Relaxed structures: amorphous Fe72Hf16P12

A learned potential made each cell by melting and quenching, and DFT then relaxed it at 0 K.

A cell of the glass, with its volume free (Fe72Hf16P12), relaxed in r2SCAN:
100
Lattice="11.0026 0 0 0 11.0026 0 0 0 11.0026" pbc="T T T"
Fe 9.86 6.391 0.335
Fe 8.234 1.368 0.362
Fe 10.399 8.67 0.528
P 5.05 10.621 0.52
Fe 0.825 4.844 0.577
Fe 7.329 3.527 0.837
P 2.813 7.918 0.869
Fe 10.62 2.562 0.997
Fe 2.877 3.338 0.983
Hf 5.434 7.629 1.104
P 5.206 4.805 1.324
Fe 7.563 5.911 1.315
Fe 8.102 8.49 1.53
Fe 1.55 1.035 1.603
Fe 3.167 10.146 1.719
Fe 6.989 10.652 1.717
Fe 3.066 5.69 1.761
Hf 5.359 2.002 1.86
Hf 9.779 10.896 2.196
Fe 1.051 9.131 2.335
Fe 0.935 6.492 2.385
Hf 9.647 4.713 2.46
Fe 8.248 2.262 2.773
Fe 1.464 3.768 2.894
Fe 9.949 7.739 2.954
Fe 3.217 7.82 3.059
Fe 6.812 4.256 3.185
P 10.596 2.274 3.295
Fe 4.108 3.987 3.261
Fe 3.012 1.813 3.432
Fe 7.563 6.785 3.448
Fe 5.432 9.077 3.413
Fe 5.162 6.212 3.495
Fe 1.109 0.181 3.839
P 4.833 0.343 3.877
Fe 7.092 0.588 3.969
Hf 8 9.324 4.058
Fe 3.105 9.879 4.149
Fe 2.71 5.689 4.166
Fe 10.446 9.622 4.601
Fe 0.473 4.962 4.714
P 9.382 6.066 4.725
Fe 9.696 0.822 4.837
Hf 1.157 7.784 4.907
Hf 5.646 2.624 4.985
P 6.217 7.668 5.015
Fe 0.871 2.17 5.214
Fe 2.834 3.462 5.445
Hf 9.159 3.472 5.358
Fe 7.128 5.306 5.534
Fe 3.936 7.549 5.513
Fe 3.201 0.828 5.681
Fe 4.703 5.096 5.746
P 7.698 1.264 6.002
Hf 5.648 10.166 6.137
Fe 8.414 7.632 6.158
P 2.899 9.435 6.278
Fe 0.815 10.677 6.416
Fe 2.046 5.746 6.534
Fe 8.83 10.265 6.47
Fe 10.454 6.186 6.807
P 10.421 8.624 6.846
Fe 0.616 3.871 6.989
Fe 7.162 3.271 7.079
Fe 6.079 7.028 7.065
Fe 10.373 1.526 7.228
Fe 2.044 1.904 7.438
P 3.924 6.378 7.658
Hf 4.818 2.043 7.922
Fe 3.132 4.104 7.867
Fe 4.317 8.625 7.914
Fe 3.048 10.721 8.043
Hf 1.667 7.974 8.138
Fe 9.522 3.648 8.155
Fe 5.597 4.815 8.152
Fe 7.592 8.816 8.235
Hf 8.161 5.842 8.403
Hf 7.7 0.637 8.505
Fe 10.189 10.196 8.556
P 1.015 0.473 8.885
Fe 5.278 10.54 8.906
Fe 0.219 5.562 9.073
Fe 10.07 7.818 9.149
Fe 5.742 7.349 9.337
Fe 7.301 3.198 9.416
Fe 9.773 1.771 9.625
Hf 1.102 3.099 9.661
Hf 3.428 5.777 10.146
Fe 3.891 9.028 10.167
Fe 4.741 3.357 10.309
Hf 3.183 0.965 10.408
Fe 6.032 1.35 10.392
Fe 6.377 5.317 10.372
Fe 6.652 9.519 10.44
Fe 7.935 7.523 10.451
Fe 1.561 9.59 10.517
Fe 8.849 10.134 10.549
Fe 9.418 4.155 10.575
Fe 1.146 7.119 10.715
Fe 11.001 0.299 10.922

A cell of the glass, with its volume free (Fe72Hf16P12), relaxed in r2SCAN:
100
Lattice="11.0186 0 0 0 11.0186 0 0 0 11.0186" pbc="T T T"
Fe 0.161 3.603 0.18
Fe 3.529 0.511 0.447
Fe 9.494 5.734 0.62
Hf 0.658 10.444 0.557
Hf 5.548 4.789 0.719
Fe 1.993 7.656 0.688
Fe 5.394 9.791 0.757
Hf 6.431 1.548 0.877
Fe 4.432 7.44 0.909
Fe 10.688 7.763 0.87
Hf 7.477 7.887 0.939
P 1.874 2.042 0.981
Fe 8.292 3.742 1.025
P 9.037 0.467 1.509
Fe 3.096 5.393 1.684
Fe 3.088 9.459 1.783
Fe 10.801 1.938 1.923
Fe 3.972 2.63 1.919
Fe 0.857 6.088 2.239
Fe 9.343 9.361 2.168
Fe 10.245 4.301 2.367
Fe 7.754 5.852 2.475
Fe 7.063 10.466 2.474
Fe 4.561 0.152 2.603
Fe 1.954 0.365 2.773
Fe 8.381 2.067 2.932
Fe 1.658 3.405 2.929
Fe 0.9 8.837 2.947
Fe 5.245 8.834 2.943
Fe 6.582 3.926 2.989
Fe 5.426 6.466 2.981
Fe 9.792 6.997 2.99
Fe 3.119 7.43 3.172
Fe 10.562 0.042 3.439
Fe 5.915 1.819 3.491
Fe 7.517 8.306 3.785
Fe 4.33 4.222 3.882
P 2.256 5.427 3.982
Fe 3.365 1.618 4.133
Fe 8.733 4.509 4.097
P 10.209 2.72 4.182
Fe 3.277 9.618 4.378
Fe 8.273 10.93 4.458
Fe 9.855 8.909 4.577
Fe 0.065 4.952 4.66
Fe 1.06 1.644 4.786
Fe 0.82 7.354 4.933
Hf 5.708 10.796 5.117
Hf 6.752 5.86 5.203
Fe 5.327 8.156 5.211
Fe 9.351 6.775 5.348
P 4.867 2.401 5.497
Hf 7.526 2.611 5.526
Hf 1.008 10.161 5.766
Fe 9.859 1.121 5.864
Hf 2.301 3.647 5.936
Hf 3.393 6.685 5.939
Fe 7.459 8.64 6.286
Fe 3.194 0.784 6.414
P 9.311 10.068 6.415
P 8.987 4.748 6.464
Fe 10.634 3.25 6.703
Fe 4.986 4.324 6.667
Fe 7.561 0.125 7.151
Fe 10.29 8.309 7.289
Fe 1.108 1.491 7.358
Hf 0.308 5.952 7.433
P 1.76 8.221 7.384
Hf 4.334 9.406 7.505
Fe 8.453 6.618 7.604
Fe 7.16 4.406 7.788
Hf 5.797 6.774 7.828
Hf 5.634 1.882 7.893
Fe 8.62 2.383 7.948
Fe 3.094 4.991 7.923
Fe 3.17 2.754 8.346
Fe 1.705 10.253 8.514
Fe 1.166 3.941 8.73
Hf 10.006 10.921 8.739
P 3.593 0.519 8.865
Fe 7.705 8.767 8.864
P 10.665 2.401 9.032
Fe 5.057 4.441 9.151
Fe 9.462 4.497 9.273
P 7.564 0.96 9.372
Hf 3.12 6.909 9.385
Fe 0.656 8.306 9.508
Fe 9.568 7.047 9.595
Fe 5.584 10.795 9.724
Fe 1.599 1.413 9.796
Fe 7.088 3.329 9.917
Fe 7.396 5.902 9.917
Fe 5.578 8.264 9.927
Fe 4.436 2.442 10.349
Fe 3.252 9.43 10.303
Fe 0.698 5.845 10.393
P 9.57 9.09 10.529
Fe 2.742 4.142 10.623
Fe 9.195 1.903 10.732
Fe 7.749 10.364 10.889

A cell of the glass, with its volume free (Fe72Hf16P12), relaxed in r2SCAN:
100
Lattice="11.0014 0 0 0 11.0014 0 0 0 11.0014" pbc="T T T"
Fe 9.652 1.14 0.021
Fe 5.875 7.756 0.085
Fe 9.458 9.764 0.094
Fe 9.226 5.939 0.219
Fe 0.378 2.867 0.321
Fe 1.492 6.603 0.538
Fe 2.745 10.491 0.527
P 8.213 7.964 0.655
Fe 6.972 10.12 0.738
Fe 2.478 1.811 0.96
Fe 4.663 0.859 1.315
Hf 7.096 2.073 1.257
Fe 10.646 7.77 1.649
P 6.146 5.833 1.816
Fe 4.579 9.399 1.756
Hf 0.361 10.947 1.776
Hf 2.472 4.428 1.873
Fe 7.964 4.39 1.865
Fe 2.142 8.67 1.932
Fe 5.055 3.903 2.027
Fe 10.688 5.021 1.963
P 8.687 0.323 2.121
Fe 4.044 6.802 2.112
Fe 9.735 2.516 2.206
Fe 6.431 8.066 2.483
Fe 8.842 9.113 2.584
Fe 8.329 6.536 2.694
Fe 1.063 2.394 2.816
Fe 1.604 6.701 3.09
Fe 2.945 10.918 3.066
P 5.519 2.098 3.341
Hf 6.259 10.555 3.505
Fe 0.639 9.002 3.698
Fe 9.259 4.479 3.93
Fe 6.632 4.216 3.986
Fe 9.893 0.047 4.068
Fe 10.294 6.732 4.114
Fe 3.547 5.572 4.236
Hf 3.908 8.372 4.204
Fe 1.026 4.715 4.316
Hf 7.981 1.889 4.428
Hf 3.226 2.682 4.361
Fe 5.863 6.453 4.492
Fe 1.123 0.809 4.631
Fe 10.603 2.709 4.555
Fe 7.478 8.142 4.729
P 9.616 8.842 4.679
P 2.057 9.84 5.224
Fe 3.954 0.106 5.442
Fe 8.119 5.85 5.493
Fe 5.462 2.06 5.688
Hf 1.425 7.135 5.868
Fe 8.439 10.351 5.995
P 6.356 0.111 6.14
Fe 5.646 9.011 6.13
Fe 10.985 9.896 6.117
Fe 8.769 3.559 6.249
P 3.096 4.615 6.25
Fe 10.462 5.141 6.236
Fe 10.116 1.181 6.311
Fe 1.155 2.943 6.345
Fe 4.252 6.756 6.608
Hf 5.967 4.489 6.699
Fe 3.213 8.986 6.951
Fe 6.692 7.134 7.06
Hf 9.25 7.918 7.06
Fe 7.835 1.485 7.214
Fe 3.602 2.468 7.227
Hf 1.745 0.507 7.409
Fe 4.558 0.011 7.762
Fe 1.559 4.716 7.852
P 0.076 6.456 8.083
Fe 0.713 8.868 8.152
P 7.842 3.431 8.397
Fe 8.792 5.514 8.392
Fe 5.669 2.332 8.461
Hf 10.389 2.721 8.544
Fe 4.836 8.474 8.542
Hf 6.975 9.997 8.568
Hf 9.859 10.652 8.551
Fe 3.988 4.432 8.65
Hf 2.527 6.974 8.918
Fe 5.441 6.364 8.951
Fe 2.75 9.761 9.195
Fe 1.972 2.684 9.254
Fe 7.691 7.401 9.419
Fe 7.852 1.552 9.641
Fe 3.536 1.04 9.701
Fe 10.164 7.697 9.832
Fe 0.101 5.087 9.97
Fe 0.947 0.565 10.094
P 5.808 0.99 10.289
P 2.337 4.653 10.275
Hf 6.661 4.642 10.369
Fe 4.894 9.991 10.374
Fe 0.964 8.985 10.723
Fe 4.379 3.083 10.815
Fe 9.094 3.581 10.801
Fe 4.229 5.683 10.987
Fe 3.473 8.13 10.984

A cell of the glass, with its volume free (Fe72Hf16P12), relaxed in r2SCAN:
100
Lattice="11.0281 0 0 0 11.0281 0 0 0 11.0281" pbc="T T T"
P 7.696 3.743 0.037
Hf 1.002 7.976 0.322
Fe 3.054 1.334 0.691
Fe 0.669 2.237 0.652
Hf 5.669 2.327 0.835
Fe 6.547 8.499 0.793
Fe 4.813 10.745 0.757
Fe 3.842 8.267 0.943
Fe 9.729 4.221 0.992
Fe 8.499 1.561 1.204
P 9.998 6.726 1.397
Fe 1.499 10.52 1.42
Fe 0.777 5.275 1.453
Hf 5.31 5.841 1.515
Fe 7.908 6.784 2.008
Hf 9.269 9.331 1.97
Fe 6.891 10.973 1.974
Hf 2.947 3.661 2.088
Fe 10.616 0.779 2.206
Fe 7.482 4.222 2.236
Fe 2.617 6.545 2.32
P 2.101 8.696 2.683
P 5.185 9.692 2.658
Fe 4.566 1.107 2.87
Fe 0.43 3.296 2.923
Fe 1.861 1.22 3.042
Fe 0.317 7.213 3.226
Fe 6.927 1.988 3.304
Fe 9.271 2.709 3.322
Fe 7.074 8.627 3.403
Fe 5.358 3.69 3.5
Fe 9.658 5.205 3.513
Fe 8.666 0.323 3.594
Fe 4.434 7.857 3.634
P 3.998 5.491 3.778
Fe 0.354 9.686 3.757
Fe 3.265 10.271 4
Fe 1.436 5.192 4.206
Hf 6.623 6.146 4.187
Fe 9.171 7.346 4.342
Fe 7.702 3.91 4.732
P 9.008 9.501 4.679
Fe 3.442 1.634 4.857
P 1.558 2.901 4.888
Fe 2.077 7.932 4.862
Hf 6.259 10.818 4.862
Hf 10.926 0.818 5.066
Fe 8.247 1.778 5.493
Fe 5.76 2.409 5.503
Fe 3.506 4.076 5.575
Fe 10.864 6.295 5.786
Fe 4.229 6.624 5.801
Hf 10.225 3.611 5.945
Fe 4.348 9.115 5.925
Fe 2.064 10.392 6.147
Fe 5.759 4.792 6.224
Fe 8.475 5.652 6.277
P 1.992 5.929 6.39
Hf 7.321 8.11 6.435
Hf 10.758 8.784 6.504
Fe 8.555 10.731 6.477
Fe 4.46 0.572 6.703
Fe 7.519 3.429 7.184
Fe 2.525 8.012 7.177
Fe 6.739 1.106 7.442
Hf 2.38 2.091 7.468
Fe 0.151 0.142 7.63
Fe 4.991 3.001 7.84
Fe 6.026 10 7.773
P 10.442 5.275 7.89
Fe 4.947 7.798 7.886
Fe 9.074 1.395 8.047
Fe 6.639 5.833 8.216
Fe 3.515 10.059 8.167
Hf 3.628 5.376 8.297
Fe 8.989 7.018 8.293
Fe 8.774 9.674 8.442
Fe 1.004 6.764 8.599
Fe 1.342 9.555 8.803
P 0.126 1.996 8.91
Fe 8.673 4.478 9.057
Fe 7.027 8.177 9.226
P 10.537 8.453 9.239
Fe 6.891 2.487 9.346
Fe 4.651 0.921 9.394
Fe 3.047 7.879 9.558
Fe 1.881 0.834 9.748
Hf 1.01 4.189 9.871
Fe 5.041 9.327 9.93
Fe 3.611 3.166 10.07
Fe 5.652 4.509 10.087
Fe 9.449 2.507 10.241
Fe 10.255 6.116 10.216
Fe 5.18 6.876 10.167
Hf 7.27 10.888 10.263
Hf 10.406 10.927 10.474
P 2.931 10.086 10.565
Fe 7.55 6.13 10.669
Fe 8.877 8.253 10.722
Fe 2.991 5.807 10.979
